Relaxed structures from a DFT study of Al(CH3CH(CH2)CH3)I adsorbed on Al-terminated Al3Ta(110)

They can include metastable forms and reference structures, such as a clean host or a free molecule. Learned potentials proposed many of the starting structures, and made any amorphous part.

A slab (Al67C4H9ITa18), relaxed in rev-vdW-DF2 with the first 48 atoms held:
99
Lattice="10.8783 0 0 -2.7196 12.8247 0 0 0 27.5" pbc="T T F"
Al 1.36 2.138 6
Al 4.079 2.138 6
Al 6.799 2.138 6
Al 9.518 2.138 6
Al -1.36 6.412 6
Al 1.36 6.412 6
Al 4.079 6.412 6
Al 6.799 6.412 6
Al -1.36 10.687 6
Al 1.36 10.687 6
Al 4.079 10.687 6
Al 6.799 10.687 6
Al 0 0 7.36
Ta 2.72 0 7.36
Al 5.439 0 7.36
Ta 8.159 0 7.36
Ta 0 4.275 7.36
Al 2.72 4.275 7.36
Ta 5.439 4.275 7.36
Al 8.159 4.275 7.36
Al 0 8.55 7.36
Ta 2.72 8.55 7.36
Al 5.439 8.55 7.36
Ta 8.159 8.55 7.36
Al 1.36 2.138 8.72
Al 4.079 2.138 8.72
Al 6.799 2.138 8.72
Al 9.518 2.138 8.72
Al -1.36 6.412 8.72
Al 1.36 6.412 8.72
Al 4.079 6.412 8.72
Al 6.799 6.412 8.72
Al -1.36 10.687 8.72
Al 1.36 10.687 8.72
Al 4.079 10.687 8.72
Al 6.799 10.687 8.72
Ta 0 0 10.079
Al 2.72 0 10.079
Ta 5.439 0 10.079
Al 8.159 0 10.079
Al 0 4.275 10.079
Ta 2.72 4.275 10.079
Al 5.439 4.275 10.079
Ta 8.159 4.275 10.079
Ta 0 8.55 10.079
Al 2.72 8.55 10.079
Ta 5.439 8.55 10.079
Al 8.159 8.55 10.079
Al 1.356 2.135 11.41
Al 4.082 2.143 11.405
Al 6.799 2.135 11.418
Al 9.516 2.135 11.399
Al 1.357 6.415 11.413
Al 4.079 6.416 11.387
Al 6.797 6.408 11.423
Al 9.517 6.412 11.418
Al -1.36 10.683 11.412
Al 1.358 10.685 11.413
Al 4.078 10.691 11.415
Al 6.802 10.688 11.414
Ta 8.169 0.011 12.777
Ta -0.006 4.273 12.78
Ta 5.428 4.269 12.83
Ta 2.713 8.556 12.782
Ta 8.159 8.554 12.788
Ta -0.001 12.817 12.786
Al 5.449 0.002 13.025
Al 2.696 4.28 12.977
Al 8.16 4.253 12.985
Al -0.005 8.551 13.009
Al 5.44 8.571 13.015
Al -2.714 12.814 12.997
Al 4.04 2.092 14.021
Al 9.547 2.122 14.024
Al 4.042 6.468 13.998
Al 1.352 2.135 14.05
Al 6.843 2.094 14.128
Al 1.339 6.418 14.05
Al 6.822 6.448 14.065
Al 9.517 6.405 14.065
Al -1.363 10.685 14.053
Al 1.363 10.689 14.054
Al 4.083 10.7 14.058
Al 6.794 10.7 14.054
Al 5.297 4.277 15.523
H 2.323 4.295 16.125
H 4.061 6.096 16.832
I 7.071 2.674 16.893
C 4.172 5.006 17.004
H 3.514 2.3 17.108
C 2.775 4.368 17.138
H 1.738 6.247 17.552
C 2.861 2.953 17.712
H 1.868 2.479 17.758
H 0.833 4.795 18.05
H 4.722 4.916 17.96
C 1.839 5.238 17.983
H 3.275 2.974 18.734
H 2.233 5.349 19.006

A slab (Al67C4H9ITa18), relaxed in rev-vdW-DF2 with the first 48 atoms held:
99
Lattice="10.8783 0 0 -2.7196 12.8247 0 0 0 27.5" pbc="T T F"
Al 1.36 2.138 6
Al 4.079 2.138 6
Al 6.799 2.138 6
Al 9.518 2.138 6
Al -1.36 6.412 6
Al 1.36 6.412 6
Al 4.079 6.412 6
Al 6.799 6.412 6
Al -1.36 10.687 6
Al 1.36 10.687 6
Al 4.079 10.687 6
Al 6.799 10.687 6
Al 0 0 7.36
Ta 2.72 0 7.36
Al 5.439 0 7.36
Ta 8.159 0 7.36
Ta 0 4.275 7.36
Al 2.72 4.275 7.36
Ta 5.439 4.275 7.36
Al 8.159 4.275 7.36
Al 0 8.55 7.36
Ta 2.72 8.55 7.36
Al 5.439 8.55 7.36
Ta 8.159 8.55 7.36
Al 1.36 2.138 8.72
Al 4.079 2.138 8.72
Al 6.799 2.138 8.72
Al 9.518 2.138 8.72
Al -1.36 6.412 8.72
Al 1.36 6.412 8.72
Al 4.079 6.412 8.72
Al 6.799 6.412 8.72
Al -1.36 10.687 8.72
Al 1.36 10.687 8.72
Al 4.079 10.687 8.72
Al 6.799 10.687 8.72
Ta 0 0 10.079
Al 2.72 0 10.079
Ta 5.439 0 10.079
Al 8.159 0 10.079
Al 0 4.275 10.079
Ta 2.72 4.275 10.079
Al 5.439 4.275 10.079
Ta 8.159 4.275 10.079
Ta 0 8.55 10.079
Al 2.72 8.55 10.079
Ta 5.439 8.55 10.079
Al 8.159 8.55 10.079
Al 1.36 2.137 11.415
Al 4.078 2.136 11.418
Al 6.8 2.137 11.411
Al 9.518 2.137 11.411
Al -1.357 6.41 11.398
Al 1.361 6.41 11.419
Al 4.078 6.418 11.405
Al 6.802 6.41 11.41
Al -1.357 10.688 11.418
Al 1.361 10.682 11.424
Al 4.078 10.69 11.388
Al 6.803 10.69 11.411
Ta 2.72 0.002 12.788
Ta 8.165 0.009 12.783
Ta -0.01 4.281 12.778
Ta 5.441 4.272 12.782
Ta 2.731 8.541 12.828
Ta 8.165 8.549 12.781
Al 0.007 0.005 13.012
Al 5.437 0.017 13.013
Al 2.712 4.277 13.024
Al 8.152 4.264 12.997
Al -0.001 8.527 12.985
Al 5.463 8.555 12.976
Al 9.526 2.148 14.05
Al 4.119 6.368 14.022
Al 9.492 6.396 14.024
Al 4.119 10.744 13.999
Al 6.82 10.693 14.049
Al 1.358 2.148 14.058
Al 4.076 2.14 14.059
Al 6.801 2.138 14.055
Al 1.315 6.367 14.128
Al 6.808 6.411 14.05
Al -1.36 10.679 14.065
Al 1.339 10.72 14.068
Al 2.869 8.547 15.523
H 5.84 8.563 16.093
H 4.104 10.363 16.835
I 1.093 6.947 16.895
C 4.003 9.271 17.001
H 4.675 6.571 17.114
C 5.406 8.642 17.113
H 6.436 10.532 17.494
H 6.335 6.76 17.724
C 5.339 7.23 17.699
C 6.353 9.524 17.933
H 7.365 9.091 17.982
H 3.465 9.169 17.961
H 4.949 7.257 18.73
H 5.98 9.639 18.964

A slab (Al67C4H9ITa18), relaxed in rev-vdW-DF2 with the first 48 atoms held:
99
Lattice="10.8783 0 0 -2.7196 12.8247 0 0 0 27.5" pbc="T T F"
Al 1.36 2.138 6
Al 4.079 2.138 6
Al 6.799 2.138 6
Al 9.518 2.138 6
Al -1.36 6.412 6
Al 1.36 6.412 6
Al 4.079 6.412 6
Al 6.799 6.412 6
Al -1.36 10.687 6
Al 1.36 10.687 6
Al 4.079 10.687 6
Al 6.799 10.687 6
Al 0 0 7.36
Ta 2.72 0 7.36
Al 5.439 0 7.36
Ta 8.159 0 7.36
Ta 0 4.275 7.36
Al 2.72 4.275 7.36
Ta 5.439 4.275 7.36
Al 8.159 4.275 7.36
Al 0 8.55 7.36
Ta 2.72 8.55 7.36
Al 5.439 8.55 7.36
Ta 8.159 8.55 7.36
Al 1.36 2.138 8.72
Al 4.079 2.138 8.72
Al 6.799 2.138 8.72
Al 9.518 2.138 8.72
Al -1.36 6.412 8.72
Al 1.36 6.412 8.72
Al 4.079 6.412 8.72
Al 6.799 6.412 8.72
Al -1.36 10.687 8.72
Al 1.36 10.687 8.72
Al 4.079 10.687 8.72
Al 6.799 10.687 8.72
Ta 0 0 10.079
Al 2.72 0 10.079
Ta 5.439 0 10.079
Al 8.159 0 10.079
Al 0 4.275 10.079
Ta 2.72 4.275 10.079
Al 5.439 4.275 10.079
Ta 8.159 4.275 10.079
Ta 0 8.55 10.079
Al 2.72 8.55 10.079
Ta 5.439 8.55 10.079
Al 8.159 8.55 10.079
Al 1.363 2.14 11.406
Al 4.082 2.139 11.419
Al 6.8 2.132 11.422
Al 9.517 2.139 11.39
Al -1.359 6.412 11.411
Al 1.36 6.412 11.41
Al 4.08 6.412 11.415
Al 6.798 6.411 11.418
Al -1.357 10.684 11.41
Al 1.362 10.685 11.396
Al 4.081 10.687 11.417
Al 6.797 10.694 11.414
Ta 2.727 -0.001 12.777
Ta 0.006 4.282 12.783
Ta 5.439 4.277 12.789
Ta 8.16 8.546 12.783
Ta 2.709 8.557 12.774
Ta 5.449 12.819 12.835
Al 0.025 0.003 12.972
Al 2.727 4.282 13.012
Al 8.156 4.292 13.013
Al -0.007 8.537 12.997
Al 5.432 8.554 13.024
Al 2.718 12.801 12.984
Al 1.381 2.142 14.04
Al 9.556 2.193 14
Al 1.367 6.424 14.049
Al 6.841 10.644 14.044
Al 1.331 10.67 14.022
Al 4.078 2.128 14.064
Al 6.775 2.17 14.063
Al -1.358 6.412 14.055
Al 4.076 6.425 14.057
Al 6.795 6.415 14.059
Al 4.034 10.639 14.125
Al -1.351 10.685 14.052
Al 5.599 12.819 15.537
H -2.053 12.71 16.188
I 3.704 11.196 16.844
H 9.373 1.888 16.927
H 0.94 1.444 17.011
C 0.715 0.377 17.177
C 9.103 0.844 17.181
H 7.257 10.949 17.32
H -1.155 12.76 17.722
C 10.28 0.196 17.935
H 8.226 0.924 17.852
C 7.325 11.543 18.25
H 8.155 11.131 18.843
H 6.391 11.386 18.809
H 10.383 0.727 18.902

A slab (Al67C4H9ITa18), relaxed in rev-vdW-DF2 with the first 48 atoms held:
99
Lattice="10.8783 0 0 -2.7196 12.8247 0 0 0 27.5" pbc="T T F"
Al 1.36 2.138 6
Al 4.079 2.138 6
Al 6.799 2.138 6
Al 9.518 2.138 6
Al -1.36 6.412 6
Al 1.36 6.412 6
Al 4.079 6.412 6
Al 6.799 6.412 6
Al -1.36 10.687 6
Al 1.36 10.687 6
Al 4.079 10.687 6
Al 6.799 10.687 6
Al 0 0 7.36
Ta 2.72 0 7.36
Al 5.439 0 7.36
Ta 8.159 0 7.36
Ta 0 4.275 7.36
Al 2.72 4.275 7.36
Ta 5.439 4.275 7.36
Al 8.159 4.275 7.36
Al 0 8.55 7.36
Ta 2.72 8.55 7.36
Al 5.439 8.55 7.36
Ta 8.159 8.55 7.36
Al 1.36 2.138 8.72
Al 4.079 2.138 8.72
Al 6.799 2.138 8.72
Al 9.518 2.138 8.72
Al -1.36 6.412 8.72
Al 1.36 6.412 8.72
Al 4.079 6.412 8.72
Al 6.799 6.412 8.72
Al -1.36 10.687 8.72
Al 1.36 10.687 8.72
Al 4.079 10.687 8.72
Al 6.799 10.687 8.72
Ta 0 0 10.079
Al 2.72 0 10.079
Ta 5.439 0 10.079
Al 8.159 0 10.079
Al 0 4.275 10.079
Ta 2.72 4.275 10.079
Al 5.439 4.275 10.079
Ta 8.159 4.275 10.079
Ta 0 8.55 10.079
Al 2.72 8.55 10.079
Ta 5.439 8.55 10.079
Al 8.159 8.55 10.079
Al 1.357 2.136 11.414
Al 4.081 2.134 11.415
Al 6.802 2.14 11.413
Al 9.519 2.142 11.411
Al -1.358 6.413 11.419
Al 1.362 6.414 11.415
Al 4.08 6.41 11.383
Al 6.802 6.411 11.412
Al -1.357 10.69 11.4
Al 1.36 10.689 11.42
Al 4.076 10.681 11.408
Al 6.803 10.689 11.412
Ta 8.162 0.011 12.781
Ta 0.001 4.271 12.789
Ta 5.447 4.271 12.778
Ta 2.73 8.552 12.826
Ta 8.164 8.553 12.784
Ta -0.009 12.815 12.778
Al 5.43 0 13.023
Al 10.873 0.011 12.999
Al 2.72 4.255 13.014
Al 8.165 4.274 13.007
Al 5.462 8.547 12.974
Al -0.001 8.574 12.992
Al 1.336 6.386 14.048
Al 4.116 6.356 13.991
Al 6.82 6.405 14.047
Al -1.386 10.705 14.025
Al 4.128 10.752 14.029
Al 1.368 2.127 14.056
Al 4.079 2.128 14.06
Al 6.797 2.139 14.053
Al 9.523 2.141 14.052
Al -1.356 6.419 14.065
Al 1.319 10.729 14.133
Al 6.808 10.691 14.06
Al 2.987 8.627 15.511
H 4.061 5.854 16.369
H 5.225 8.124 16.595
C 4.189 7.945 16.948
I 1.17 10.154 16.906
H 1.822 6.484 17.26
C 4.013 6.46 17.308
H 6.127 6.095 17.707
C 2.646 6.19 17.935
H 4.061 8.561 17.856
H 2.515 5.124 18.174
C 5.151 5.953 18.197
H 5.037 4.882 18.427
H 2.526 6.769 18.866
H 5.169 6.509 19.149

A slab (Al67C4H9ITa18), relaxed in rev-vdW-DF2 with the first 48 atoms held:
99
Lattice="10.8783 0 0 -2.7196 12.8247 0 0 0 27.5" pbc="T T F"
Al 1.36 2.138 6
Al 4.079 2.138 6
Al 6.799 2.138 6
Al 9.518 2.138 6
Al -1.36 6.412 6
Al 1.36 6.412 6
Al 4.079 6.412 6
Al 6.799 6.412 6
Al -1.36 10.687 6
Al 1.36 10.687 6
Al 4.079 10.687 6
Al 6.799 10.687 6
Al 0 0 7.36
Ta 2.72 0 7.36
Al 5.439 0 7.36
Ta 8.159 0 7.36
Ta 0 4.275 7.36
Al 2.72 4.275 7.36
Ta 5.439 4.275 7.36
Al 8.159 4.275 7.36
Al 0 8.55 7.36
Ta 2.72 8.55 7.36
Al 5.439 8.55 7.36
Ta 8.159 8.55 7.36
Al 1.36 2.138 8.72
Al 4.079 2.138 8.72
Al 6.799 2.138 8.72
Al 9.518 2.138 8.72
Al -1.36 6.412 8.72
Al 1.36 6.412 8.72
Al 4.079 6.412 8.72
Al 6.799 6.412 8.72
Al -1.36 10.687 8.72
Al 1.36 10.687 8.72
Al 4.079 10.687 8.72
Al 6.799 10.687 8.72
Ta 0 0 10.079
Al 2.72 0 10.079
Ta 5.439 0 10.079
Al 8.159 0 10.079
Al 0 4.275 10.079
Ta 2.72 4.275 10.079
Al 5.439 4.275 10.079
Ta 8.159 4.275 10.079
Ta 0 8.55 10.079
Al 2.72 8.55 10.079
Ta 5.439 8.55 10.079
Al 8.159 8.55 10.079
Al 1.357 2.14 11.399
Al 4.076 2.139 11.413
Al 6.801 2.131 11.409
Al 9.517 2.14 11.42
Al -1.36 6.412 11.414
Al 1.359 6.412 11.411
Al 4.078 6.413 11.412
Al 6.799 6.413 11.418
Al -1.363 10.687 11.419
Al 1.356 10.685 11.411
Al 4.08 10.685 11.384
Al 6.798 10.69 11.414
Ta 2.714 0.002 12.785
Ta 8.149 0.003 12.826
Ta 0.009 4.269 12.778
Ta 5.436 4.281 12.779
Ta 2.711 8.544 12.779
Ta 8.158 8.548 12.789
Al 0.002 0.025 12.992
Al 2.726 4.287 12.999
Al 8.166 4.274 13.021
Al -0.007 8.544 13.01
Al 5.44 8.533 13.011
Al 2.697 12.821 12.974
Al 1.385 2.156 14.025
Al 6.751 2.198 14.032
Al 1.354 6.404 14.049
Al 4.041 10.631 13.991
Al 1.34 10.679 14.047
Al 6.822 10.663 14.047
Al 4.069 2.139 14.061
Al 9.562 2.182 14.132
Al -1.358 6.402 14.057
Al 4.076 6.416 14.057
Al 6.799 6.411 14.06
Al -1.361 10.693 14.063
Al 7.9 0.073 15.512
H 4.159 10.099 16.347
H 2.96 12.347 16.616
I 9.704 1.615 16.907
C 4.003 12.181 16.954
H 6.4 10.76 17.216
C 4.209 10.695 17.293
H 2.108 10.285 17.716
C 5.59 10.44 17.897
H 4.134 12.788 17.868
H 5.743 9.373 18.117
C 3.094 10.156 18.191
H 3.232 9.084 18.405
H 5.711 11.007 18.835
H 3.079 10.699 19.15
